Relaxed point defects in PAs4In5 (I-4)

Each is one defect in a periodic cell, named by the atoms that it adds and removes. Nearby atoms may have rearranged, and its site needn't be the most stable one. Unless it was free, the lattice is the bulk crystal's, which may come from another functional.

One interstitial As atom (As21In25P5, charge +1), relaxed in r2SCAN:
51
Lattice="0 9.5903 0 -9.5903 0 0 -4.7952 4.7952 15.1701" pbc="T T T"
As -9.537 9.562 0.021
P -9.609 2.264 0.863
In -2.213 0.808 1.49
In -9.623 4.986 1.534
In -3.893 6.628 1.549
In -7.607 8.593 1.515
In -5.806 2.887 1.561
P -4.824 4.752 3.007
As -10.481 2.801 3.061
As -8.566 6.745 3.116
As -2.896 8.503 3.111
As -6.708 10.518 3.053
In -2.976 3.824 4.489
In -8.609 1.807 4.644
In -6.641 5.67 4.558
In -10.498 7.673 4.642
In -4.815 9.55 4.586
As -1.919 5.684 6.041
As -7.641 3.782 6.077
As -5.728 7.603 6.087
P -9.566 9.536 6.095
As -3.806 11.475 6.059
In -7.675 8.595 7.543
In -11.451 10.481 7.536
In -5.714 2.866 7.603
In -9.591 4.728 7.574
In -3.816 6.628 7.619
P -4.784 4.748 9.061
As -8.623 6.675 9.052
As -12.428 8.59 9.087
As -6.719 10.516 9.069
As -10.531 12.382 9.089
In -12.511 3.779 10.505
In -6.676 5.681 10.501
In -10.468 7.707 10.609
In -4.789 9.566 10.559
In -8.638 11.404 10.644
As -11.445 5.681 11.989
As -5.774 7.622 12.035
P -9.523 9.521 12.141
As -13.413 11.48 12.106
As -7.68 13.403 12.069
In -13.363 6.67 13.41
In -11.438 10.491 13.545
In -9.62 4.716 13.599
In -7.635 8.55 13.645
In -5.797 12.422 13.584
As -8.776 6.689 15.12
As -10.537 12.391 15.138
As -12.48 8.603 15.154
As -6.776 10.543 15.15

One interstitial As atom (As21In25P5, charge -1), loosely relaxed in r2SCAN:
51
Lattice="0 9.5903 0 -9.5903 0 0 -4.7952 4.7952 15.1701" pbc="T T T"
As -1.99 5.726 0.005
P -0.029 9.545 0.018
As -3.896 1.967 0.079
As -7.37 4.785 0.959
In -7.723 8.527 1.435
In -1.933 0.895 1.454
In -3.919 6.644 1.555
In -9.799 4.729 1.667
In -5.759 2.921 1.809
As -2.893 8.597 3.031
As -6.764 10.442 3.045
As -1.026 2.747 3.126
As -8.723 6.751 3.124
P -4.665 4.812 3.189
In -6.673 5.755 4.481
In -8.639 1.852 4.606
In -2.832 3.89 4.64
In -10.558 7.782 4.646
In -4.793 9.579 4.561
As -7.646 3.838 6.031
As -3.815 1.921 6.078
As -11.49 5.813 6.14
As -5.756 7.655 6.082
P -9.603 9.612 6.126
In -7.708 8.645 7.547
In -5.718 2.927 7.572
In -9.554 4.806 7.574
In -3.871 6.691 7.648
In -11.489 10.513 7.583
As -6.668 10.562 9.03
P -4.809 4.793 9.074
As -8.615 6.72 9.094
As -12.465 8.623 9.14
As -10.509 12.442 9.056
In -12.488 3.82 10.474
In -6.689 5.71 10.566
In -4.827 9.57 10.639
In -8.536 11.54 10.571
In -10.514 7.694 10.663
As -11.564 5.686 12.026
P -9.492 9.67 11.956
As -5.896 7.666 12.118
As -3.925 11.574 12.079
As -7.689 3.876 12.159
In -11.481 10.538 13.347
In -13.622 6.562 13.559
In -7.843 8.662 13.619
In -9.664 4.863 13.672
In -5.795 12.491 13.717
As -11.68 8.068 14.18
As -10.56 12.416 15.073

One interstitial As atom (As21In25P5, charge -3), relaxed in r2SCAN:
51
Lattice="0 9.5903 0 -9.5903 0 0 -4.7952 4.7952 15.1701" pbc="T T T"
As -7.664 3.802 0.011
As -5.782 7.663 0.006
In -9.627 4.78 1.449
In -1.874 0.908 1.503
In -5.715 2.826 1.531
In -7.7 8.652 1.522
In -3.856 6.723 1.551
P -4.723 4.727 2.87
As -10.511 2.869 2.993
As -8.649 6.657 2.966
As -2.856 8.627 3.092
As -6.684 10.516 3.094
In -6.735 5.37 4.282
In -2.81 4.028 4.436
In -8.685 1.818 4.602
In -10.448 7.712 4.602
In -4.8 9.512 4.774
As -5.948 7.266 5.718
As -3.676 2.128 5.914
As -7.652 3.688 6.094
As -1.929 5.865 6.101
P -9.546 9.559 6.116
In -7.508 8.731 7.53
In -9.561 4.825 7.572
In -4.003 6.869 7.572
As -4.965 9.498 7.626
In -11.511 10.476 7.576
In -5.706 2.667 7.705
P -4.806 4.798 9.015
As -10.653 2.938 9.099
As -8.476 6.738 9.066
As -12.16 8.517 9.286
As -7.16 10.746 9.434
In -4.855 9.635 10.369
In -12.56 3.963 10.546
In -6.608 5.702 10.551
In -10.249 7.707 10.742
In -8.949 11.677 10.911
As -11.476 5.783 12.15
As -5.717 7.705 12.068
As -3.846 11.527 12.05
As -7.667 3.956 12.24
P -9.613 9.626 12.302
In -13.451 6.69 13.649
In -7.649 8.677 13.594
In -11.564 10.528 13.637
In -9.614 4.838 13.718
In -5.697 12.515 13.651
As -6.73 10.595 15.137
P -14.359 4.801 15.167
As -8.578 6.742 15.167

One interstitial As atom (As21In25P5, charge +2, atomic moments summing to 0.5 μB), loosely relaxed in r2SCAN:
51
Lattice="0 9.5903 0 -9.5903 0 0 -4.7952 4.7952 15.1701" pbc="T T T"
P -9.121 2.086 1.144
In -2.154 0.836 1.533
In -9.643 4.965 1.518
In -7.629 8.578 1.512
In -5.735 2.873 1.572
In -3.881 6.633 1.558
As -10.53 2.821 3.03
P -4.817 4.761 3.013
As -6.705 10.511 3.048
As -8.593 6.728 3.099
As -2.896 8.514 3.106
In -6.659 5.677 4.544
In -8.614 1.818 4.644
In -3.015 3.864 4.561
In -10.511 7.677 4.634
In -4.813 9.537 4.593
As -7.65 3.79 6.068
As -1.918 5.708 6.06
As -5.755 7.602 6.081
P -9.584 9.547 6.08
As -3.814 11.469 6.063
In -7.703 8.604 7.533
In -11.456 10.487 7.54
In -5.726 2.871 7.603
In -9.587 4.733 7.576
In -3.849 6.633 7.615
P -4.792 4.749 9.064
As -8.631 6.681 9.053
As -12.439 8.584 9.072
As -6.729 10.515 9.062
As -10.541 12.395 9.081
In -12.505 3.803 10.503
In -6.683 5.692 10.495
In -4.795 9.557 10.536
In -10.501 7.679 10.595
In -8.648 11.414 10.621
As -11.451 5.681 12.028
As -5.8 7.641 12.038
As -7.695 3.82 12.058
P -9.563 9.526 12.105
As -3.832 11.478 12.081
In -13.409 6.668 13.398
In -11.434 10.542 13.503
In -5.827 12.362 13.524
In -9.603 4.719 13.621
In -7.696 8.585 13.588
As -8.704 6.696 15.121
As -6.786 10.526 15.134
As -10.542 12.385 15.148
As -12.484 8.591 15.157
As -4.798 14.371 15.159

One interstitial As atom (As21In25P5, charge -2, atomic moments summing to 0.6 μB), loosely relaxed in r2SCAN:
51
Lattice="0 9.5903 0 -9.5903 0 0 -4.7952 4.7952 15.1701" pbc="T T T"
As -7.645 3.811 0.013
In -1.851 0.91 1.49
In -5.697 2.832 1.52
In -9.601 4.793 1.467
In -3.831 6.714 1.538
In -7.688 8.64 1.507
P -4.655 4.697 2.868
As -10.485 2.857 2.989
As -8.613 6.667 2.994
As -2.841 8.625 3.068
As -6.682 10.519 3.065
In -6.639 5.397 4.255
In -2.793 3.923 4.477
In -8.653 1.822 4.589
In -10.469 7.685 4.593
In -4.818 9.496 4.693
As -5.911 7.299 5.757
As -3.738 2.042 5.987
As -7.651 3.737 6.053
As -1.934 5.823 6.096
P -9.584 9.572 6.082
In -7.665 8.693 7.541
In -9.56 4.82 7.558
In -3.992 6.802 7.583
In -11.476 10.514 7.582
In -5.766 2.755 7.685
As -5.208 9.454 7.653
P -4.799 4.795 9.043
As -10.592 2.929 9.113
As -8.525 6.719 9.088
As -12.274 8.576 9.22
As -7.111 10.779 9.412
In -4.891 9.641 10.462
In -12.53 3.944 10.55
In -6.608 5.731 10.556
In -10.333 7.743 10.684
In -8.885 11.713 10.958
As -11.481 5.801 12.129
As -5.724 7.699 12.097
As -3.826 11.535 12.068
As -7.639 3.991 12.266
P -9.594 9.625 12.259
In -7.661 8.673 13.608
In -11.532 10.524 13.631
In -9.626 4.853 13.711
In -13.433 6.693 13.662
In -5.676 12.518 13.668
As -6.705 10.588 15.137
P -14.336 4.803 15.168
As -8.57 6.734 15.168
As -10.556 12.453 15.167

One interstitial In atom (As20In26P5, charge +3), relaxed in r2SCAN:
51
Lattice="0 9.5903 0 -9.5903 0 0 -4.7952 4.7952 15.1701" pbc="T T T"
As -7.667 3.83 0.007
As -1.934 5.756 0.001
In -1.881 0.932 1.438
In -7.712 8.656 1.439
In -5.725 2.91 1.512
In -9.597 4.796 1.5
In -3.863 6.683 1.518
As -6.765 0.988 2.979
As -10.538 2.837 3.005
P -4.8 4.797 2.994
As -8.649 6.751 3.003
As -2.822 8.607 2.985
In -4.797 9.59 4.342
In -2.857 3.948 4.374
In -6.747 5.643 4.379
In -8.643 1.892 4.56
In -10.534 7.701 4.566
As -7.682 3.852 6.043
As -11.485 5.729 6.042
As -5.764 7.632 6.046
P -9.581 9.592 6.003
As -3.81 1.95 6.052
In -5.776 3.064 7.621
In -9.582 4.795 7.587
In -3.8 6.523 7.615
In -7.849 8.606 7.552
In -4.794 9.587 7.578
In -11.314 10.58 7.551
As -10.53 2.896 9.129
As -8.644 6.7 9.129
As -12.432 8.61 9.112
As -6.74 10.578 9.124
P -4.792 4.798 9.161
In -12.501 3.842 10.608
In -6.685 5.735 10.608
In -10.44 7.64 10.791
In -4.794 9.587 10.822
In -8.744 11.526 10.787
As -7.632 3.844 12.162
As -11.551 5.733 12.163
As -5.779 7.617 12.184
P -9.594 9.586 12.172
As -13.398 11.553 12.188
In -7.705 8.653 13.65
In -9.589 4.791 13.662
In -13.453 6.673 13.731
In -11.477 10.52 13.658
In -5.73 12.498 13.729
As -8.624 6.718 15.162
As -10.554 12.457 15.166
P -4.797 14.382 15.167

One interstitial In atom (As20In26P5, charge +1), relaxed in r2SCAN:
51
Lattice="0 9.5903 0 -9.5903 0 0 -4.7952 4.7952 15.1701" pbc="T T T"
As -3.859 1.942 0.006
As -1.949 5.749 0.006
In -7.728 8.663 1.385
In -1.904 0.947 1.459
In -5.739 2.981 1.517
In -9.612 4.748 1.484
In -3.862 6.672 1.549
As -6.9 1.061 2.911
As -8.492 6.66 2.916
As -1.01 2.868 3.031
P -4.781 4.795 3.034
As -2.874 8.63 3.013
In -10.328 7.621 4.437
In -5.026 9.687 4.366
In -2.934 3.855 4.526
In -6.638 5.697 4.528
In -8.733 1.912 4.609
As -3.857 1.928 6.088
As -7.675 3.831 6.08
As -1.938 5.762 6.089
As -5.793 7.661 6.077
In -2.924 8.628 6.08
P -9.587 9.585 6.083
In -5.779 2.882 7.633
In -9.567 4.842 7.594
In -7.72 8.668 7.572
In -11.356 10.729 7.726
In -3.958 6.509 7.819
As -8.631 6.751 9.125
As -12.457 8.646 9.147
As -6.752 10.55 9.132
As -10.494 3.018 9.25
P -4.886 4.671 9.232
In -6.742 5.739 10.648
In -12.537 3.859 10.69
In -10.529 7.71 10.692
In -4.823 9.596 10.653
In -8.624 11.47 10.733
As -11.535 5.778 12.163
As -5.779 7.66 12.154
P -9.604 9.594 12.157
As -3.856 11.507 12.184
As -7.676 13.429 12.192
In -7.729 8.652 13.624
In -11.481 10.536 13.62
In -9.613 4.806 13.672
In -13.466 6.685 13.695
In -5.756 12.499 13.72
As -12.468 8.636 15.145
P -4.828 4.806 15.15
As -10.55 12.452 15.165

In in place of one P atom (As20In26P4, charge -2), loosely relaxed in r2SCAN:
50
Lattice="0 9.5903 0 -9.5903 0 0 -4.7952 4.7952 15.1701" pbc="T T T"
As -3.936 1.949 0.024
As -5.649 7.636 0.022
In -0.005 9.579 0.012
In -1.965 0.998 1.524
In -9.587 4.805 1.524
In -7.609 8.621 1.521
In -5.804 2.943 1.566
In -3.776 6.653 1.561
P -4.79 4.801 3.048
As -0.994 2.915 3.09
As -8.581 6.698 3.082
As -2.901 8.639 3.086
As -6.67 10.554 3.101
In -2.918 3.895 4.547
In -6.671 5.699 4.544
In -8.655 1.879 4.566
In -10.518 7.716 4.561
In -4.783 9.591 4.626
As -3.819 1.956 6.101
As -7.651 3.804 6.089
As -1.927 5.79 6.083
As -5.757 7.637 6.095
P -9.587 9.591 6.054
In -7.713 8.648 7.525
In -11.46 10.526 7.531
In -5.731 2.918 7.644
In -9.586 4.796 7.577
In -3.855 6.667 7.64
P -4.789 4.794 9.115
As -8.602 6.724 9.077
As -12.425 8.615 9.072
As -6.748 10.556 9.069
As -10.573 12.456 9.074
In -4.797 9.578 10.54
In -12.499 3.857 10.599
In -6.676 5.726 10.596
In -10.493 7.699 10.632
In -8.686 11.471 10.623
As -11.486 5.78 12.092
As -5.763 7.701 12.075
P -9.588 9.587 12.111
As -3.818 11.458 12.062
As -7.692 13.388 12.081
In -13.425 6.752 13.642
In -7.738 8.59 13.609
In -11.44 10.581 13.608
In -5.747 12.418 13.623
In -9.585 4.79 13.651
As -12.449 8.713 15.144
As -6.727 10.464 15.135

In in place of one P atom (As20In26P4, charge -1, atomic moments summing to 0.6 μB), loosely relaxed in r2SCAN:
50
Lattice="0 9.5903 0 -9.5903 0 0 -4.7952 4.7952 15.1701" pbc="T T T"
As -1.94 5.632 0.021
As -5.607 7.632 0.012
In -9.569 9.589 0.017
In -2.082 0.962 1.471
In -9.557 4.796 1.549
In -7.571 8.562 1.498
In -5.814 2.947 1.582
In -3.786 6.635 1.597
As -0.973 2.843 3.028
P -4.787 4.78 3.066
As -8.568 6.691 3.096
As -2.886 8.618 3.091
As -6.684 10.535 3.071
In -2.893 3.856 4.521
In -8.652 1.853 4.566
In -6.658 5.694 4.564
In -10.497 7.714 4.58
In -4.789 9.591 4.611
As -3.809 1.945 6.092
As -7.661 3.794 6.076
As -1.919 5.772 6.066
As -5.749 7.644 6.095
P -9.579 9.586 6.074
In -7.7 8.649 7.541
In -11.455 10.527 7.544
In -5.728 2.919 7.622
In -9.585 4.792 7.575
In -3.845 6.675 7.631
As -10.575 2.876 9.091
P -4.79 4.798 9.093
As -8.606 6.722 9.079
As -12.436 8.632 9.091
As -6.734 10.571 9.074
In -12.509 3.882 10.591
In -6.657 5.749 10.576
In -10.494 7.709 10.629
In -4.795 9.621 10.571
In -8.67 11.48 10.619
As -7.689 3.836 12.087
As -11.509 5.799 12.092
As -5.756 7.716 12.074
P -9.589 9.606 12.101
As -3.833 11.527 12.125
In -9.609 4.803 13.633
In -7.737 8.607 13.576
In -11.426 10.594 13.608
In -13.42 6.798 13.655
In -5.858 12.351 13.655
As -12.433 8.735 15.149
As -8.767 6.774 15.152

In in place of one As atom (As19In26P5, charge -2), relaxed in r2SCAN:
50
Lattice="0 9.5903 0 -9.5903 0 0 -4.7952 4.7952 15.1701" pbc="T T T"
As -3.76 1.926 0.03
In -7.654 3.827 0.001
As -2.019 5.756 0.026
In -1.815 0.922 1.464
In -9.617 4.83 1.527
In -7.702 8.656 1.479
In -5.687 2.932 1.586
In -3.921 6.701 1.559
As -2.856 8.637 3.039
As -0.987 2.871 3.064
P -4.744 4.808 3.101
As -8.66 6.772 3.079
As -6.688 10.534 3.062
In -6.683 5.739 4.489
In -8.648 1.879 4.561
In -2.896 3.856 4.558
In -10.53 7.746 4.619
In -4.794 9.566 4.569
As -7.657 3.832 6.051
As -11.509 5.774 6.09
As -5.752 7.638 6.086
P -9.589 9.62 6.088
As -3.835 11.512 6.086
In -7.708 8.652 7.54
In -5.739 2.912 7.609
In -9.583 4.791 7.576
In -3.854 6.68 7.635
In -11.475 10.525 7.559
P -4.811 4.801 9.071
As -8.65 6.731 9.083
As -12.452 8.628 9.115
As -6.705 10.548 9.08
As -10.536 12.443 9.084
In -12.515 3.853 10.523
In -6.7 5.736 10.551
In -4.799 9.585 10.646
In -8.619 11.476 10.636
In -10.527 7.705 10.682
As -7.655 3.838 12.125
As -11.524 5.709 12.082
As -5.777 7.62 12.102
P -9.548 9.613 12.084
As -3.829 11.558 12.093
In -7.709 8.643 13.608
In -11.454 10.539 13.577
In -9.575 4.846 13.658
In -13.451 6.627 13.688
In -5.758 12.436 13.695
As -10.556 12.506 15.136
P -4.797 14.298 15.141

In in place of one As atom (As19In26P5, charge -1, atomic moments summing to 0.6 μB), loosely relaxed in r2SCAN:
50
Lattice="0 9.5903 0 -9.5903 0 0 -4.7952 4.7952 15.1701" pbc="T T T"
As -3.82 1.957 0.033
As -1.961 5.733 0.009
In -7.698 8.656 1.447
In -1.867 0.922 1.46
In -9.678 4.743 1.617
In -3.877 6.693 1.554
In -5.682 2.992 1.669
As -8.636 6.741 3.032
As -2.853 8.629 3.035
As -6.691 10.528 3.04
As -1.009 2.807 3.112
P -4.716 4.841 3.131
In -6.675 5.754 4.508
In -8.625 1.854 4.581
In -2.894 3.863 4.599
In -10.52 7.727 4.6
In -4.79 9.568 4.563
As -7.652 3.831 6.042
As -11.499 5.782 6.096
As -5.754 7.655 6.09
P -9.582 9.595 6.084
As -3.828 11.501 6.088
In -5.731 2.916 7.6
In -9.577 4.782 7.571
In -3.853 6.689 7.636
In -7.707 8.65 7.554
In -11.464 10.521 7.562
P -4.801 4.798 9.07
As -8.651 6.719 9.08
As -12.448 8.63 9.117
As -6.705 10.562 9.072
As -10.543 12.454 9.091
In -12.514 3.873 10.546
In -6.706 5.711 10.529
In -4.794 9.609 10.627
In -8.612 11.496 10.621
In -10.525 7.698 10.673
As -5.822 7.64 12.05
As -7.659 3.843 12.136
As -11.545 5.75 12.132
P -9.522 9.613 12.05
As -13.409 11.556 12.106
In -11.401 10.522 13.524
In -13.566 6.662 13.642
In -7.717 8.641 13.598
In -9.585 4.838 13.666
In -5.743 12.453 13.688
As -10.539 12.471 15.133
P -4.813 14.334 15.144
In -12.437 8.628 15.155

As in place of one In atom (As41In49P10, charge +2), relaxed in r2SCAN:
100
Lattice="-9.5903 -9.5903 -6.068 -14.3855 4.7952 -3.034 9.5903 0 -12.1361" pbc="T T T"
As -3.866 -7.669 -18.207
As -7.668 -5.762 -18.214
As -11.523 -3.857 -18.207
In -1.888 -8.651 -16.796
In -9.588 -4.809 -16.678
In -7.673 -0.955 -16.719
In -5.761 -6.681 -16.645
In -13.391 -2.891 -16.646
In -3.859 -2.91 -16.587
As -10.561 -6.748 -15.187
As -0.922 -6.628 -15.248
P -14.404 -4.766 -15.21
P -4.813 -4.802 -15.171
As 0.916 -2.96 -15.243
As -8.637 -2.861 -15.174
As -2.87 -0.939 -15.172
As -6.733 0.965 -15.172
As -12.457 -0.955 -15.146
In -12.512 -5.72 -13.733
In -2.939 -5.678 -13.686
In -16.262 -3.851 -13.694
In -6.693 -3.852 -13.694
In 2.942 -3.921 -13.693
In -2.919 3.837 -13.702
In -8.663 -7.711 -13.624
In -10.514 -1.87 -13.601
In -1.009 -1.906 -13.602
In -4.813 0.006 -13.644
In -8.662 1.898 -13.635
In 0.929 1.868 -13.611
As -3.81 -7.656 -12.163
As -11.531 -3.832 -12.155
As 3.801 -1.943 -12.168
P 0.009 -0.04 -12.16
As -7.65 3.869 -12.151
As -7.657 -5.763 -12.149
As -17.237 -5.738 -12.121
As -1.949 -3.841 -12.096
As -15.353 -1.94 -12.118
As -5.759 -1.938 -12.137
P -9.591 0.027 -12.134
As -3.835 1.928 -12.135
In -9.595 -4.794 -10.654
In 1.873 -0.958 -10.654
In -7.704 -0.912 -10.679
In -1.881 0.911 -10.682
In -15.321 -6.688 -10.567
In -5.723 -6.665 -10.602
In -19.184 -4.79 -10.618
In -0.003 -4.795 -10.585
In -13.446 -2.93 -10.578
In -11.46 0.933 -10.627
In -5.736 2.917 -10.593
In -3.89 -2.908 -10.545
As -6.727 -8.588 -9.083
As -10.563 -6.722 -9.129
P -14.381 -4.794 -9.071
P -4.828 -4.806 -9.072
As -8.631 -2.855 -9.137
As 0.972 -2.874 -9.075
As -18.258 -2.84 -9.099
As -12.442 -0.999 -9.072
As -2.855 -0.965 -9.095
As -6.731 0.973 -9.106
As 2.85 0.951 -9.112
As -10.552 2.885 -9.083
In -8.713 -7.722 -7.563
In -12.5 -5.792 -7.63
In -2.92 -5.726 -7.621
In -16.292 -3.851 -7.627
In -6.701 -3.791 -7.634
In -10.463 -1.854 -7.551
In -14.375 0.004 -7.582
In -4.787 0.025 -7.6
In 4.787 0.002 -7.597
In -20.119 -1.883 -7.481
In -0.932 -1.88 -7.536
In -8.64 1.911 -7.547
As -1.923 -3.839 -6.066
As -15.305 -1.954 -6.075
As -5.73 -1.922 -6.07
P -19.144 -0.002 -6.063
P -9.589 0.026 -6.072
P 0 0.007 -6.069
As -13.421 1.943 -6.072
As -3.841 1.958 -6.081
As -7.757 -5.711 -5.994
As -11.421 -3.875 -5.994
In -7.707 -0.938 -4.66
As -9.591 -4.792 -4.554
In 1.872 -0.911 -4.581
In -1.893 0.938 -4.622
In -11.474 0.959 -4.598
In -3.833 -2.91 -4.507
In -15.328 2.904 -4.523
As -2.858 -0.948 -3.039
As -6.754 0.924 -3.039
As -10.548 2.865 -3.033
P -14.383 4.785 -3.043
In -4.807 -0.016 -1.537

P in place of one In atom (As40In49P11, charge +2), relaxed in r2SCAN:
100
Lattice="-9.5903 -9.5903 -6.068 -14.3855 4.7952 -3.034 9.5903 0 -12.1361" pbc="T T T"
As -3.87 -7.673 -18.209
As -7.67 -5.766 -18.218
As -11.524 -3.858 -18.208
In -1.877 -8.625 -16.8
In -9.588 -4.812 -16.679
In -13.394 -2.873 -16.664
In -7.664 -0.96 -16.721
In -5.764 -6.683 -16.647
In -3.833 -2.923 -16.587
As -0.88 -6.546 -15.311
As 0.877 -3.044 -15.305
As -10.563 -6.755 -15.194
P -14.407 -4.753 -15.225
P -4.809 -4.804 -15.174
As -8.636 -2.862 -15.175
As -2.868 -0.941 -15.174
As -6.731 0.966 -15.174
As -12.459 -0.955 -15.145
In -12.516 -5.714 -13.745
In -2.92 -5.67 -13.703
In -6.69 -3.853 -13.696
In 2.928 -3.933 -13.712
In -16.261 -3.85 -13.697
In -2.918 3.835 -13.703
In -8.663 -7.713 -13.628
In -10.512 -1.867 -13.602
In -1.008 -1.932 -13.62
In -4.812 0.003 -13.646
In -8.664 1.904 -13.643
In 0.929 1.859 -13.614
As -3.8 -7.648 -12.175
As -7.655 -5.764 -12.152
As -11.532 -3.831 -12.159
As 3.791 -1.954 -12.182
P 0.011 -0.061 -12.174
As -7.646 3.884 -12.163
As -17.233 -5.735 -12.116
As -1.952 -3.845 -12.089
As -15.353 -1.943 -12.112
As -5.758 -1.94 -12.137
P -9.589 0.033 -12.134
As -3.834 1.926 -12.137
In -9.595 -4.793 -10.659
In 1.874 -0.967 -10.658
In -7.702 -0.909 -10.68
In -1.878 0.9 -10.691
In -15.319 -6.693 -10.559
In -5.717 -6.663 -10.606
In -19.184 -4.783 -10.616
In -0.004 -4.797 -10.58
In -13.444 -2.934 -10.572
In -11.455 0.928 -10.613
In -5.739 2.922 -10.6
In -3.897 -2.912 -10.536
As -6.73 -8.573 -9.074
As -10.563 -6.718 -9.13
P -14.375 -4.797 -9.056
P -4.839 -4.809 -9.058
As -8.63 -2.855 -9.141
As 0.978 -2.88 -9.068
As -18.272 -2.832 -9.091
As -12.432 -1.012 -9.059
As -2.854 -0.967 -9.093
As 2.849 0.946 -9.116
As -6.729 0.978 -9.108
As -10.549 2.89 -9.077
In -12.483 -5.791 -7.612
In -2.923 -5.728 -7.616
In -16.296 -3.847 -7.625
In -6.718 -3.793 -7.616
In -14.369 0 -7.58
In -4.787 0.027 -7.601
In 4.791 0.004 -7.6
In -8.718 -7.703 -7.548
In -20.143 -1.871 -7.477
In -10.453 -1.873 -7.534
In -0.928 -1.882 -7.534
In -8.636 1.913 -7.542
As -1.918 -3.842 -6.063
As -15.288 -1.963 -6.071
As -5.726 -1.923 -6.07
P -19.139 -0.003 -6.062
P -9.587 0.023 -6.072
P 0.001 0.009 -6.068
As -13.418 1.945 -6.072
As -3.842 1.964 -6.085
As -7.834 -5.671 -5.933
As -11.34 -3.917 -5.934
In -7.716 -0.964 -4.662
P -9.59 -4.794 -4.556
In 1.874 -0.902 -4.573
In -1.895 0.942 -4.624
In -11.472 0.96 -4.599
In -3.829 -2.911 -4.507
In -15.326 2.907 -4.524
As -2.857 -0.945 -3.04
As -6.76 0.908 -3.045
As -10.545 2.865 -3.033
P -14.381 4.788 -3.044
In -4.811 -0.021 -1.54

One P vacancy (As40In50P9, charge +3), relaxed in r2SCAN:
99
Lattice="-9.5903 -9.5903 -6.068 -14.3855 4.7952 -3.034 9.5903 0 -12.1361" pbc="T T T"
As -3.874 -7.639 -18.259
As -7.671 -5.754 -18.212
As -11.5 -3.771 -18.15
In -7.731 -0.984 -16.744
In -5.771 -6.659 -16.639
In -9.556 -4.802 -16.638
In -13.453 -2.932 -16.566
In -3.878 -2.92 -16.648
In -2.324 -8.439 -16.366
As -10.553 -6.74 -15.168
P -4.789 -4.804 -15.172
As 0.958 -2.869 -15.163
As -12.451 -0.957 -15.161
As -2.846 -1 -15.162
As -0.911 -6.681 -15.128
P -14.386 -4.806 -15.124
As -8.622 -2.863 -15.142
As -6.752 0.911 -15.119
In -12.492 -5.755 -13.683
In -2.923 -5.694 -13.666
In -16.267 -3.85 -13.665
In -6.66 -3.861 -13.693
In 2.901 -3.879 -13.708
In -4.765 -0.058 -13.664
In -8.635 -7.7 -13.635
In -10.534 -1.88 -13.611
In -0.925 -1.895 -13.591
In 4.74 -0.037 -13.633
In -8.72 1.871 -13.625
In 0.97 1.855 -13.598
In -2.471 3.634 -13.326
As -3.807 -7.667 -12.151
As -11.539 -3.832 -12.152
As -17.243 -5.763 -12.128
As -7.648 -5.76 -12.145
As -1.928 -3.83 -12.112
As 3.792 -1.955 -12.137
As -15.339 -1.935 -12.125
As -5.755 -1.943 -12.128
P -9.59 -0.011 -12.134
P -0.005 -0.001 -12.131
As -3.873 1.871 -12.081
As -7.674 3.759 -12.087
In -9.587 -4.757 -10.678
In -7.71 -0.95 -10.67
In -11.476 0.93 -10.678
In -15.325 -6.679 -10.569
In -5.695 -6.656 -10.625
In -19.131 -4.762 -10.604
In 0.002 -4.8 -10.607
In -13.449 -2.925 -10.578
In -3.863 -2.919 -10.572
In 1.862 -0.936 -10.647
In -1.863 0.891 -10.615
In -5.729 2.915 -10.5
As -6.669 -8.673 -9.159
As -10.612 -6.711 -9.164
P -14.384 -4.803 -9.101
P -4.795 -4.805 -9.104
As -8.624 -2.872 -9.113
As 0.964 -2.868 -9.103
As -18.176 -2.85 -9.102
As -12.433 -0.975 -9.122
As -2.873 -0.984 -9.081
As -6.744 0.94 -9.094
As 2.873 0.955 -9.111
As -10.551 2.832 -9.092
In -8.432 -7.264 -7.916
In -12.501 -5.676 -7.622
In -2.902 -5.722 -7.644
In -16.248 -3.864 -7.613
In -6.658 -3.826 -7.649
In -20.053 -1.887 -7.559
In -10.511 -1.872 -7.564
In -0.935 -1.905 -7.559
In -14.383 -0.048 -7.64
In -4.802 -0.004 -7.587
In 4.757 -0.009 -7.547
In -8.647 1.876 -7.53
As -11.535 -3.8 -6.078
As -1.933 -3.836 -6.069
As -15.346 -1.929 -6.067
As -5.774 -1.924 -6.066
P -9.59 -0.004 -6.068
P 0.002 -0.002 -6.115
As -13.369 1.907 -6.118
As -3.85 1.927 -6.069
As -7.633 -5.714 -6.016
In -15.549 2.47 -4.871
In 1.859 -0.936 -4.663
In -1.869 0.925 -4.674
In -9.626 -4.746 -4.571
In -3.885 -2.938 -4.554
In -7.728 -0.95 -4.586
In -11.473 0.87 -4.582
As -2.923 -0.921 -3.081
As -10.512 2.84 -3.084
P -4.794 -4.793 -3.035
As -6.73 0.95 -3.042
